Relaxed structures from a DFT study of an adlayer of CH3C on W(110)

They can include metastable forms and reference structures, such as a clean host or a free molecule. Learned potentials proposed many of the starting structures, and made any amorphous part.

A slab (C26H39W64), relaxed in rev-vdW-DF2 with the first 32 atoms held:
129
Lattice="10.9878 0 0 -3.6626 10.3594 0 0 0 25" pbc="T T F"
W 0 0 6
W 2.747 0 6
W 5.494 0 6
W 8.241 0 6
W -0.916 2.59 6
W 1.831 2.59 6
W 4.578 2.59 6
W 7.325 2.59 6
W -1.831 5.18 6
W 0.916 5.18 6
W 3.663 5.18 6
W 6.41 5.18 6
W -2.747 7.769 6
W 0 7.769 6
W 2.747 7.769 6
W 5.494 7.769 6
W 0.916 1.295 8.243
W 3.663 1.295 8.243
W 6.41 1.295 8.243
W 9.156 1.295 8.243
W 0 3.885 8.243
W 2.747 3.885 8.243
W 5.494 3.885 8.243
W 8.241 3.885 8.243
W -0.916 6.475 8.243
W 1.831 6.475 8.243
W 4.578 6.475 8.243
W 7.325 6.475 8.243
W -1.831 9.064 8.243
W 0.916 9.064 8.243
W 3.663 9.064 8.243
W 6.41 9.064 8.243
W 2.765 0.011 10.445
W 8.231 7.775 10.441
W 0.027 0.015 10.477
W -0.915 2.592 10.506
W 1.819 2.593 10.462
W 4.576 2.594 10.478
W 7.311 2.582 10.466
W 0.924 5.174 10.501
W 3.659 5.165 10.466
W 6.371 5.19 10.479
W 9.139 5.191 10.463
W 0.029 7.782 10.497
W 2.775 7.756 10.514
W 5.518 7.786 10.477
W 1.858 10.341 10.521
W 4.609 10.348 10.511
W -0.961 6.516 12.644
W 0.939 1.244 12.745
W 3.628 1.294 12.695
W 6.423 1.272 12.723
W 2.655 3.772 12.731
W 8.131 3.928 12.652
W 4.56 6.362 12.735
W 7.292 6.472 12.743
W -1.763 9.045 12.669
W 6.516 9.084 12.747
W 9.142 1.35 12.759
W 5.43 3.797 12.798
W -0.101 3.899 12.779
W 1.816 6.452 12.754
W 3.778 9.006 12.787
W 1.006 9.144 12.787
C 10.521 0.423 14.037
C 3.581 5.116 14.046
C 5.416 7.798 13.988
C 2.416 0.107 14.054
C 7.708 0.346 14.069
C 1.311 3.081 14.126
C 9.325 3.122 14.09
C 6.882 4.86 14.098
C 0.243 5.779 14.09
C -2.378 7.593 14.051
C 2.267 8.096 14.067
C 5.001 0.677 14.281
C 5.096 2.107 14.348
C 6.95 10.231 15.42
C 2.428 0.38 15.524
C 3.408 4.851 15.509
C -2.187 7.606 15.54
C 5.428 7.616 15.478
C 2.493 7.786 15.52
H 0.663 9.39 15.499
H -3.173 9.586 15.514
C 7.836 0.461 15.559
C 1.182 2.963 15.612
C 9.18 3.12 15.575
C 6.885 5.025 15.587
C 0.199 5.926 15.573
H 2.895 6.795 15.65
C 1.336 10.247 15.551
H 3.391 3.791 15.703
H 6.087 9.65 15.703
H 2.321 9.866 15.723
H 1.467 0.753 15.831
H 3.119 1.176 15.784
C 5.189 2.632 15.764
H 8.168 2.816 15.845
H 5.247 3.701 15.806
H 4.836 6.762 15.794
H 0.033 6.977 15.816
H -1.328 8.228 15.817
H 8.77 0.918 15.855
H 0.5 2.162 15.882
H 2.438 5.19 15.857
H 7.629 5.753 15.904
H -1.978 6.612 15.938
H 6.432 7.475 15.872
H 7.063 1.101 15.975
H 0.737 3.865 16.033
H 9.319 4.121 15.998
H -0.629 5.365 16.02
H 5.935 5.377 15.989
H 3.209 8.447 16.011
H 5.003 8.465 16.019
H 9.85 2.454 16.122
H 7.119 4.105 16.12
H 1.087 5.648 16.145
H 1.582 7.846 16.122
H 7.955 7.987 16.124
H 4.106 9.88 16.124
H 10.703 0.644 16.209
H 2.108 2.779 16.165
H 4.156 5.29 16.188
H -1.034 9.883 16.178
H 6.093 2.256 16.256
H 4.731 0.469 16.44
H 4.349 2.318 16.402

A slab (C28H42W64), relaxed in rev-vdW-DF2 with the first 32 atoms held:
134
Lattice="10.9878 0 0 -3.6626 10.3594 0 0 0 25" pbc="T T F"
W 0 0 6
W 2.747 0 6
W 5.494 0 6
W 8.241 0 6
W -0.916 2.59 6
W 1.831 2.59 6
W 4.578 2.59 6
W 7.325 2.59 6
W -1.831 5.18 6
W 0.916 5.18 6
W 3.663 5.18 6
W 6.41 5.18 6
W -2.747 7.769 6
W 0 7.769 6
W 2.747 7.769 6
W 5.494 7.769 6
W 0.916 1.295 8.243
W 3.663 1.295 8.243
W 6.41 1.295 8.243
W 9.156 1.295 8.243
W 0 3.885 8.243
W 2.747 3.885 8.243
W 5.494 3.885 8.243
W 8.241 3.885 8.243
W -0.916 6.475 8.243
W 1.831 6.475 8.243
W 4.578 6.475 8.243
W 7.325 6.475 8.243
W -1.831 9.064 8.243
W 0.916 9.064 8.243
W 3.663 9.064 8.243
W 6.41 9.064 8.243
W 0.036 0.001 10.502
W 2.78 0.018 10.501
W 5.53 0.006 10.485
W 1.805 2.603 10.49
W 4.57 2.592 10.486
W 7.336 2.551 10.482
W 10.061 2.596 10.463
W 6.407 5.133 10.482
W 0.87 5.221 10.464
W 3.644 5.202 10.473
W 9.132 5.172 10.47
W 5.511 7.736 10.495
W -2.726 7.757 10.476
W 0.011 7.802 10.478
W 2.737 7.785 10.471
W 4.626 10.319 10.491
W 0.842 1.318 12.738
W 8.228 3.724 12.726
W 5.391 3.839 12.743
W -0.02 3.963 12.717
W 2.658 3.981 12.66
W -1.02 6.528 12.709
W 4.545 6.53 12.689
W 6.598 8.947 12.722
W 1.024 9.118 12.741
W 9.174 1.183 12.798
W 6.422 1.267 12.771
W 3.635 1.399 12.773
W 7.235 6.221 12.78
W 1.792 6.513 12.768
W 3.759 9.081 12.81
W -1.647 9.228 12.79
C 8.194 7.779 13.832
C 9.075 5.151 14.017
C 0.04 7.79 14.022
C 10.471 0.057 14.143
C 4.933 0.435 14.052
C 2.166 0.515 14.145
C -0.868 2.592 14.052
C 6.76 2.974 14.057
C 3.799 3.118 14.105
C 1.418 4.836 14.127
C 5.764 5.524 14.071
C 5.252 8.206 14.087
C 7.78 0.332 14.161
C 2.726 7.782 14.159
C -2.656 7.939 15.312
C 5.102 0.03 15.465
C -0.541 2.805 15.487
C 6.957 2.852 15.527
C 8.815 5.038 15.486
C 5.429 5.213 15.491
H 6.369 7.211 15.546
C -0.028 7.488 15.475
C 5.46 7.781 15.478
C 10.677 0.028 15.599
C 2.369 0.558 15.635
C 3.635 3.073 15.59
H 5.366 4.154 15.632
C 1.414 4.87 15.624
H -1.842 8.604 15.562
H 2.362 9.854 15.559
C 7.947 0.339 15.659
H 0.446 2.382 15.697
H 7.928 2.425 15.744
H -0.427 3.854 15.693
H 7.848 5.494 15.708
H 4.421 5.572 15.731
H -0.849 6.837 15.714
C 2.781 7.809 15.652
H 7.454 8.393 15.719
H 2.67 2.638 15.815
H 8.709 4.014 15.798
H 0.843 6.931 15.764
H 0.657 9.723 15.812
H 3.333 0.959 15.882
H 8.459 7.042 15.907
H 4.691 7.149 15.868
H -3.007 10.015 15.863
H 8.769 0.966 15.989
H 6.201 2.219 15.996
H 2.248 5.459 16.015
H 10.579 0.955 16.139
H 4.392 2.494 16.132
H 6.936 3.787 16.074
H 1.527 3.884 16.067
H 3.601 4.05 16.059
H 0.504 5.278 16.074
H 3.016 6.839 16.106
H 1.842 8.108 16.098
H 3.481 8.529 16.056
H 4.488 9.717 16.072
H 6.322 9.724 16.091
H 7.089 0.692 16.215
H 5.142 0.858 16.193
H 1.652 1.206 16.155
H 9.731 2.43 16.237
H -1.429 5.467 16.174
H -0.104 8.345 16.161
H 5.525 8.559 16.242
H -1.326 9.953 16.164
H 6.106 5.595 16.276

A slab (C28H42W64), relaxed in rev-vdW-DF2 with the first 32 atoms held:
134
Lattice="10.9878 0 0 -3.6626 10.3594 0 0 0 25" pbc="T T F"
W 0 0 6
W 2.747 0 6
W 5.494 0 6
W 8.241 0 6
W -0.916 2.59 6
W 1.831 2.59 6
W 4.578 2.59 6
W 7.325 2.59 6
W -1.831 5.18 6
W 0.916 5.18 6
W 3.663 5.18 6
W 6.41 5.18 6
W -2.747 7.769 6
W 0 7.769 6
W 2.747 7.769 6
W 5.494 7.769 6
W 0.916 1.295 8.243
W 3.663 1.295 8.243
W 6.41 1.295 8.243
W 9.156 1.295 8.243
W 0 3.885 8.243
W 2.747 3.885 8.243
W 5.494 3.885 8.243
W 8.241 3.885 8.243
W -0.916 6.475 8.243
W 1.831 6.475 8.243
W 4.578 6.475 8.243
W 7.325 6.475 8.243
W -1.831 9.064 8.243
W 0.916 9.064 8.243
W 3.663 9.064 8.243
W 6.41 9.064 8.243
W 1.816 2.601 10.381
W 7.31 2.601 10.394
W 1.857 10.326 10.448
W 2.792 0.001 10.49
W 8.291 0.004 10.499
W -0.91 2.6 10.524
W 4.588 2.602 10.522
W -1.837 5.205 10.479
W 0.875 5.163 10.509
W 3.658 5.202 10.475
W 6.372 5.164 10.498
W 2.737 7.778 10.489
W 8.235 7.78 10.495
W -3.638 10.329 10.454
W -0.007 7.764 10.559
W 5.483 7.767 10.557
W 0.955 1.337 12.591
W 6.439 1.327 12.587
W 2.738 3.842 12.574
W 8.236 3.85 12.583
W 3.716 1.341 12.668
W 9.197 1.351 12.703
W 1.582 6.279 12.839
W 7.068 6.28 12.826
W -1.156 6.449 12.799
W 4.326 6.443 12.787
W 1.047 9.09 12.818
W 6.564 9.096 12.801
W -1.691 9.198 12.816
W 3.791 9.194 12.802
W -0.003 3.858 13.504
W 5.497 3.884 13.488
C 2.677 7.784 13.887
C 8.138 7.766 13.879
C 7.453 2.526 13.964
C 1.915 2.564 13.989
C 0.24 0.169 14.066
C 5.451 0.336 14.073
C 3.358 4.987 14.121
C 8.829 5.014 14.124
C 5.142 9.512 14.278
C 0.279 5.942 14.371
C 5.754 5.984 14.361
C -0.36 9.272 14.362
H 2.954 1.124 15.073
H 9.149 2.018 15.131
C 2.672 2.173 15.222
C 8.051 2.101 15.268
H 3.605 2.734 15.294
C -0.008 3.515 15.309
C 5.53 3.648 15.313
C 2.7 7.93 15.384
C 8.199 7.883 15.369
C 0.364 0.438 15.524
C 5.482 0.745 15.506
H 5.894 1.748 15.529
H 7.661 1.153 15.596
H 1.933 4.481 15.576
H 7.389 4.526 15.552
C 2.928 4.941 15.561
C 8.407 4.935 15.559
H -0.047 1.433 15.713
H -2.599 8.898 15.677
H 2.575 8.97 15.661
H 1.413 0.488 15.798
C 0.135 6.237 15.822
C 5.579 6.354 15.789
H -1.958 7.301 15.762
H 3.646 7.607 15.817
C 5.126 9.676 15.771
H 1.902 7.4 15.891
H 5.502 7.436 15.852
H 7.299 7.569 15.887
C -0.269 9.329 15.857
H 4.516 0.84 15.994
H 2.842 5.915 16.029
H 0.171 7.306 15.979
H 9.163 0.277 16.115
H 7.948 2.798 16.104
H 8.346 5.876 16.096
H 6.092 0.125 16.18
H 2.169 2.222 16.198
H 3.545 4.338 16.222
H 9.021 4.274 16.163
H 4.672 5.958 16.24
H 4.135 9.56 16.218
H 7.237 10.098 16.22
H -0.804 5.889 16.253
H -0.933 8.594 16.308
H 5.779 8.943 16.264
H 0.733 9.158 16.256
H -0.628 10.266 16.306
H 0.929 5.807 16.444
H 6.41 6.043 16.439
C -0.019 3.356 16.773
C 5.541 3.509 16.784
H -0.838 2.696 17.117
H 4.731 2.845 17.137
H 0.919 2.914 17.158
H 6.484 3.07 17.158
H -0.138 4.318 17.295
H 5.423 4.473 17.301

A slab (C28H42W64), relaxed in rev-vdW-DF2 with the first 32 atoms held:
134
Lattice="10.9878 0 0 -3.6626 10.3594 0 0 0 25" pbc="T T F"
W 0 0 6
W 2.747 0 6
W 5.494 0 6
W 8.241 0 6
W -0.916 2.59 6
W 1.831 2.59 6
W 4.578 2.59 6
W 7.325 2.59 6
W -1.831 5.18 6
W 0.916 5.18 6
W 3.663 5.18 6
W 6.41 5.18 6
W -2.747 7.769 6
W 0 7.769 6
W 2.747 7.769 6
W 5.494 7.769 6
W 0.916 1.295 8.243
W 3.663 1.295 8.243
W 6.41 1.295 8.243
W 9.156 1.295 8.243
W 0 3.885 8.243
W 2.747 3.885 8.243
W 5.494 3.885 8.243
W 8.241 3.885 8.243
W -0.916 6.475 8.243
W 1.831 6.475 8.243
W 4.578 6.475 8.243
W 7.325 6.475 8.243
W -1.831 9.064 8.243
W 0.916 9.064 8.243
W 3.663 9.064 8.243
W 6.41 9.064 8.243
W -0.004 0.026 10.422
W 0.927 5.203 10.439
W 5.487 7.771 10.363
W 2.751 0.004 10.52
W 1.847 2.591 10.496
W 4.582 2.591 10.498
W 7.324 2.602 10.509
W 10.042 2.562 10.465
W 6.431 5.137 10.532
W -1.798 5.165 10.495
W 3.668 5.153 10.456
W -2.713 7.755 10.497
W 0.022 7.772 10.532
W 2.755 7.783 10.526
W 4.543 10.314 10.491
W 1.831 10.357 10.504
W 4.648 6.475 12.542
W 6.403 8.995 12.539
W 6.465 1.248 12.644
W 0.065 3.942 12.624
W 7.325 6.433 12.634
W 9.146 1.146 12.705
W 0.812 1.337 12.707
W 2.738 3.985 12.716
W -1.87 9.182 12.716
W 8.303 3.812 12.81
W -0.924 6.487 12.792
W 3.618 1.334 12.852
W 1.941 6.559 12.851
W 0.892 9.007 12.869
W 5.39 3.767 13.18
W 3.721 9.01 13.495
C -0.931 2.672 13.91
C 5.671 7.632 13.942
C 5.381 0.229 14.035
C 3.747 5.464 14.02
C 7.165 10.185 13.983
C 0.84 5.171 14.062
C 8.634 5.538 14.054
C -0.776 8.185 14.103
C 2.195 0.713 14.184
C 3.766 2.892 14.28
C 1.991 7.944 14.435
C 7.069 2.833 14.486
H 8.27 1.088 15.093
C 6.185 3.753 15.063
H 6.109 6.075 15.305
C 6.242 7.152 15.251
H 7.318 7.344 15.275
C 4.047 9.202 15.298
H 0.55 2.478 15.409
C -0.535 2.554 15.356
H 5.854 9.628 15.442
C 6.912 9.906 15.421
C 5.226 0.472 15.493
C 7.717 1.935 15.511
C 8.559 5.301 15.533
C 3.79 5.805 15.463
H 3.951 6.883 15.521
C 0.771 5.078 15.553
C -0.986 8.008 15.571
C 2.074 0.509 15.656
H 5.119 1.54 15.656
C 3.317 2.977 15.702
H 2.234 2.867 15.754
H 8.875 4.299 15.819
H -2.062 8.036 15.805
H 7.455 9.033 15.783
H 10.038 1.693 15.861
H 1.155 4.136 15.936
H -0.259 5.154 15.901
H 7.527 5.372 15.858
H -0.643 7.039 15.93
C 1.786 7.917 15.92
H -1.965 9.889 15.902
H 0.689 10.327 15.894
H -0.801 3.414 15.969
H 4.62 5.342 15.975
H 2.895 5.561 16.026
H 6.075 0.142 16.078
H 1.38 1.209 16.132
H 8.399 2.555 16.099
H 1.319 5.847 16.076
H 10.739 0.32 16.167
H 3.002 0.615 16.206
H 7.008 1.549 16.24
H 3.558 3.915 16.183
H -1.889 6.005 16.171
H 0.923 7.347 16.215
H 5.832 7.572 16.178
H -0.499 8.762 16.196
H 1.61 8.899 16.349
H 3.721 2.208 16.368
H 2.623 7.493 16.475
C 6.113 3.847 16.573
C 4.206 9.323 16.764
H 5.431 3.078 16.962
H 7.091 3.65 17.033
H 5.768 4.805 16.98
H 4.772 10.227 17.042
H 4.753 8.466 17.203
H 3.246 9.366 17.3

A slab (C28H42W64), relaxed in rev-vdW-DF2 with the first 32 atoms held:
134
Lattice="10.9878 0 0 -3.6626 10.3594 0 0 0 25" pbc="T T F"
W 0 0 6
W 2.747 0 6
W 5.494 0 6
W 8.241 0 6
W -0.916 2.59 6
W 1.831 2.59 6
W 4.578 2.59 6
W 7.325 2.59 6
W -1.831 5.18 6
W 0.916 5.18 6
W 3.663 5.18 6
W 6.41 5.18 6
W -2.747 7.769 6
W 0 7.769 6
W 2.747 7.769 6
W 5.494 7.769 6
W 0.916 1.295 8.243
W 3.663 1.295 8.243
W 6.41 1.295 8.243
W 9.156 1.295 8.243
W 0 3.885 8.243
W 2.747 3.885 8.243
W 5.494 3.885 8.243
W 8.241 3.885 8.243
W -0.916 6.475 8.243
W 1.831 6.475 8.243
W 4.578 6.475 8.243
W 7.325 6.475 8.243
W -1.831 9.064 8.243
W 0.916 9.064 8.243
W 3.663 9.064 8.243
W 6.41 9.064 8.243
W 2.669 0.029 10.424
W 10.942 0.002 10.541
W 7.363 2.518 10.486
W -0.9 2.571 10.513
W 1.843 2.591 10.487
W 4.573 2.583 10.498
W 6.46 5.142 10.483
W -1.768 5.19 10.45
W 0.976 5.213 10.454
W 3.717 5.197 10.482
W 8.22 7.743 10.454
W -0.032 7.757 10.456
W 2.75 7.759 10.469
W 5.501 7.771 10.501
W 1.781 10.338 10.466
W 4.549 10.345 10.576
W 0.708 9.084 12.535
W 5.741 3.805 12.626
W 0.35 3.951 12.593
W 8.569 3.949 12.677
W -1.893 9.035 12.687
W 6.077 1.146 12.796
W 3.461 1.312 12.778
W 3.063 4.154 12.83
W 7.361 6.371 12.78
W 4.67 6.511 12.783
W 1.807 6.576 12.806
W 3.516 9.007 12.812
W 6.411 8.98 12.847
W 0.622 1.187 12.851
W -0.921 6.443 12.86
W 8.749 1.173 13.229
C 1.876 2.704 13.612
C -0.874 2.729 13.741
C 7.28 2.678 13.719
C 5.944 5.409 14.015
C 1.936 8.278 14.003
C 3.232 5.792 14.134
C 8.186 7.852 14.092
C 4.955 8.13 14.136
C -1.254 10.35 14.112
C 8.691 5.275 14.192
C 10.217 0.128 14.315
C 4.738 1.68 14.332
C 3.636 10.334 14.335
C 0.332 6.18 14.362
C 2.291 3.268 14.938
H 3.342 3.691 14.862
H 8.592 1.631 15.107
C 7.755 2.413 15.094
C -0.405 3.021 15.147
H -0.096 4.064 15.194
H 0.208 8.492 15.231
C 1.267 8.774 15.236
H 1.336 9.862 15.231
H 1.672 4.073 15.318
H 0.443 2.417 15.444
C 5.847 4.784 15.365
H 6.601 4.023 15.514
H 4.885 4.287 15.494
C 2.47 0.093 15.603
H 8.223 3.257 15.578
C 3.242 5.941 15.621
C -2.77 7.921 15.571
C 5.251 7.954 15.579
H 2.42 2.534 15.733
C 8.725 5.264 15.685
H 5.938 7.118 15.682
C 10.448 0.357 15.801
C 4.803 1.915 15.805
H 7.048 1.94 15.757
C 3.596 10.176 15.834
H 9.855 2.873 15.949
C 0.397 6.216 15.862
H 2.864 6.936 15.859
H 7.796 8.873 15.861
H 0.431 0.782 16.041
H 2.154 1.071 15.98
H -1.75 7.901 15.976
H 5.73 8.811 16.027
H -0.183 10.322 15.976
H 5.623 2.551 16.138
H 9.231 4.407 16.126
H 7.736 5.294 16.134
H 4.222 5.896 16.073
H -1.748 6.103 16.115
H 7.625 7.175 16.095
H 3.402 9.143 16.1
H -1.792 9.73 16.144
H 2.64 5.213 16.177
H 5.945 5.474 16.226
H 4.4 7.741 16.22
H 1.673 8.441 16.208
H 8.191 0.094 16.332
H 6.478 0.383 16.349
H 4.947 0.959 16.327
H 9.729 1.049 16.257
H 3.915 2.337 16.28
H 0.222 5.245 16.346
H 1.333 6.572 16.26
H -0.349 6.9 16.285
H 6.72 9.832 16.447

A slab (C32H48W64), relaxed in rev-vdW-DF2 with the first 32 atoms held:
144
Lattice="10.9878 0 0 -3.6626 10.3594 0 0 0 25" pbc="T T F"
W 0 0 6
W 2.747 0 6
W 5.494 0 6
W 8.241 0 6
W -0.916 2.59 6
W 1.831 2.59 6
W 4.578 2.59 6
W 7.325 2.59 6
W -1.831 5.18 6
W 0.916 5.18 6
W 3.663 5.18 6
W 6.41 5.18 6
W -2.747 7.769 6
W 0 7.769 6
W 2.747 7.769 6
W 5.494 7.769 6
W 0.916 1.295 8.243
W 3.663 1.295 8.243
W 6.41 1.295 8.243
W 9.156 1.295 8.243
W 0 3.885 8.243
W 2.747 3.885 8.243
W 5.494 3.885 8.243
W 8.241 3.885 8.243
W -0.916 6.475 8.243
W 1.831 6.475 8.243
W 4.578 6.475 8.243
W 7.325 6.475 8.243
W -1.831 9.064 8.243
W 0.916 9.064 8.243
W 3.663 9.064 8.243
W 6.41 9.064 8.243
W 7.328 2.526 10.404
W 6.413 5.114 10.409
W 5.496 7.705 10.404
W 4.582 10.294 10.409
W 0.053 0.019 10.489
W 5.487 0.011 10.485
W -0.861 2.608 10.49
W 4.577 2.611 10.469
W -1.778 5.199 10.489
W 3.656 5.19 10.485
W -2.692 7.788 10.49
W 2.746 7.791 10.469
W 2.735 0.07 10.56
W 1.817 2.669 10.57
W 0.904 5.25 10.56
W -0.014 7.849 10.57
W 8.184 3.59 12.546
W 6.353 8.77 12.546
W 9.098 0.996 12.559
W 7.266 6.176 12.559
W 6.399 1.243 12.721
W 4.568 6.423 12.721
W 3.631 1.531 12.805
W 5.465 3.842 12.771
W 1.8 6.71 12.805
W 3.634 9.022 12.771
W 2.688 4.101 12.913
W 0.857 9.281 12.914
W 0.768 1.939 13.088
W -0.136 4.528 13.112
W -1.063 7.119 13.088
W -1.967 9.707 13.113
C 10.752 0.093 13.565
C 9.829 2.694 13.551
C 8.921 5.273 13.565
C 7.998 7.874 13.551
C 6.843 2.898 14.026
C 5.011 8.078 14.026
C 7.8 0.283 14.062
C 4.947 0.68 14.13
C 5.969 5.462 14.061
C 3.116 5.86 14.13
C 4.02 3.212 14.205
C 2.189 8.391 14.206
C 2.241 1.069 14.274
C 0.41 6.248 14.273
C 1.291 3.658 14.418
C -0.541 8.838 14.419
C 10.147 2.177 14.898
C 9.266 4.785 14.927
C 8.316 7.357 14.898
C 7.434 9.964 14.927
H 0.245 1.857 14.96
H -0.633 4.48 14.987
H -1.586 7.037 14.96
H -2.464 9.659 14.987
H 9.611 1.295 15.161
H 8.728 3.912 15.234
H 7.78 6.474 15.161
H 6.896 9.091 15.234
C 7.211 2.658 15.446
C 5.38 7.837 15.446
C 8.222 0.121 15.502
C 5.285 0.421 15.534
H 8.271 2.484 15.548
H 7.378 4.878 15.533
H 4.384 5.079 15.53
C 6.391 5.301 15.502
C 3.454 5.601 15.533
H 6.44 7.663 15.547
H 5.547 10.058 15.532
H 2.553 10.259 15.531
H 0.082 0.331 15.737
H -0.884 2.876 15.727
C 4.273 3.042 15.66
H -1.749 5.511 15.737
H -2.716 8.055 15.727
C 2.442 8.222 15.661
C 2.358 1.143 15.755
H 6.745 1.768 15.822
C 0.527 6.323 15.753
H 4.914 6.948 15.822
H 4.176 2.026 15.949
H 5.288 3.279 15.939
H 3.457 8.459 15.94
H 2.479 2.163 16.041
C 1.108 3.603 15.968
H 2.743 4.966 16.023
H 2.345 7.205 15.95
H 0.647 7.343 16.039
C -0.724 8.783 15.969
H 0.911 10.145 16.023
H 3.216 0.621 16.148
H 8.266 0.993 16.147
H 5.777 4.633 16.096
H 1.385 5.801 16.147
H 6.435 6.172 16.146
H 3.945 9.813 16.096
H 5.417 1.243 16.233
H 6.986 3.412 16.196
H 3.586 6.423 16.232
H 5.156 8.592 16.196
H 0.32 4.255 16.348
H -1.512 9.434 16.348
H 1.506 0.798 16.354
H 0.84 2.638 16.387
H 3.637 3.572 16.364
H -0.326 5.979 16.353
H -0.991 7.817 16.388
H 1.806 8.752 16.365
H 1.982 3.875 16.564
H 0.151 9.054 16.565

A slab (C32H48W64), relaxed in rev-vdW-DF2 with the first 32 atoms held:
144
Lattice="10.9878 0 0 -3.6626 10.3594 0 0 0 25" pbc="T T F"
W 0 0 6
W 2.747 0 6
W 5.494 0 6
W 8.241 0 6
W -0.916 2.59 6
W 1.831 2.59 6
W 4.578 2.59 6
W 7.325 2.59 6
W -1.831 5.18 6
W 0.916 5.18 6
W 3.663 5.18 6
W 6.41 5.18 6
W -2.747 7.769 6
W 0 7.769 6
W 2.747 7.769 6
W 5.494 7.769 6
W 0.916 1.295 8.243
W 3.663 1.295 8.243
W 6.41 1.295 8.243
W 9.156 1.295 8.243
W 0 3.885 8.243
W 2.747 3.885 8.243
W 5.494 3.885 8.243
W 8.241 3.885 8.243
W -0.916 6.475 8.243
W 1.831 6.475 8.243
W 4.578 6.475 8.243
W 7.325 6.475 8.243
W -1.831 9.064 8.243
W 0.916 9.064 8.243
W 3.663 9.064 8.243
W 6.41 9.064 8.243
W 7.326 2.53 10.409
W 6.421 5.123 10.429
W 5.495 7.711 10.409
W 4.578 10.295 10.42
W 0.051 0.02 10.489
W 5.483 0.006 10.494
W -0.872 2.606 10.486
W 4.574 2.607 10.467
W -1.802 5.215 10.488
W 0.918 5.238 10.497
W 3.666 5.192 10.47
W -2.696 7.79 10.508
W 2.743 7.791 10.47
W 2.738 0.06 10.559
W 1.816 2.666 10.56
W -0.019 7.84 10.583
W 6.349 8.77 12.548
W 9.091 0.999 12.573
W 8.196 3.619 12.574
W 7.272 6.158 12.622
W 6.39 1.243 12.724
W 4.568 6.428 12.707
W 3.609 1.532 12.814
W 5.462 3.833 12.77
W -0.13 4.524 12.828
W 1.787 6.707 12.786
W 3.627 9.019 12.799
W 2.688 4.112 12.851
W 0.838 9.259 12.933
W 0.753 1.987 13.125
W -1.952 9.713 13.115
W -1.065 7.03 13.16
C 10.77 0.116 13.534
C 9.822 2.734 13.541
C 8.027 7.896 13.52
C 8.906 5.2 13.759
C 6.845 2.894 14.038
C 5.022 8.068 14.046
C 7.807 0.275 14.078
C 4.938 0.671 14.121
C 5.895 5.449 14.065
C 3.096 5.862 14.104
C 3.995 3.206 14.178
C 2.18 8.364 14.225
C 2.238 1.09 14.309
C 1.269 3.699 14.346
C 0.408 6.167 14.282
C -0.556 8.819 14.445
C 10.136 2.217 14.88
C 8.277 7.371 14.871
C 7.428 9.98 14.897
H 0.227 1.862 14.961
H -1.642 7.004 14.992
H -2.472 9.673 14.977
H 9.584 1.339 15.129
H 7.691 6.509 15.097
C 9.137 4.819 15.207
H 6.879 9.106 15.178
H -0.804 4.58 15.29
C 8.238 0.134 15.523
C 5.249 0.388 15.527
C 7.145 2.615 15.467
H 8.617 3.933 15.51
H 7.245 4.749 15.477
H 4.309 5.01 15.481
C 6.331 5.296 15.496
C 3.43 5.607 15.498
C 5.349 7.839 15.482
H 2.526 10.24 15.53
H 8.209 2.495 15.612
C 4.234 3.043 15.631
H 5.53 10.002 15.561
H 0.053 0.341 15.711
H -0.888 2.92 15.701
H 6.411 7.8 15.704
H -2.762 8.061 15.708
C 2.4 8.218 15.691
C 2.341 1.127 15.802
H 6.705 1.694 15.789
C 0.513 6.307 15.751
H 4.985 6.887 15.803
H 4.18 2.019 15.905
H 5.232 3.33 15.919
C 1.112 3.649 15.873
H 0.613 7.358 15.912
H 2.685 5.058 16.039
H 8.932 5.562 15.987
H 2.394 7.202 16.003
H 3.371 8.569 16.007
C -0.772 8.762 15.998
H 0.868 10.08 15.954
H 8.355 1.021 16.135
H 2.459 2.133 16.14
H 6.541 6.177 16.093
H 3.192 0.591 16.195
H 6.845 3.335 16.229
H 5.672 4.743 16.165
H 1.366 5.863 16.241
H 3.66 6.439 16.153
H 4.956 8.53 16.219
H 3.918 9.903 16.158
H 5.344 1.186 16.264
H 0.837 2.685 16.287
H 3.572 3.544 16.334
H 0.359 4.31 16.294
H -0.359 6.014 16.343
H 1.477 0.766 16.376
H 2.011 3.889 16.439
H -1.023 7.789 16.411
H 1.694 8.695 16.365
H -1.581 9.398 16.359
H 0.078 9.057 16.622
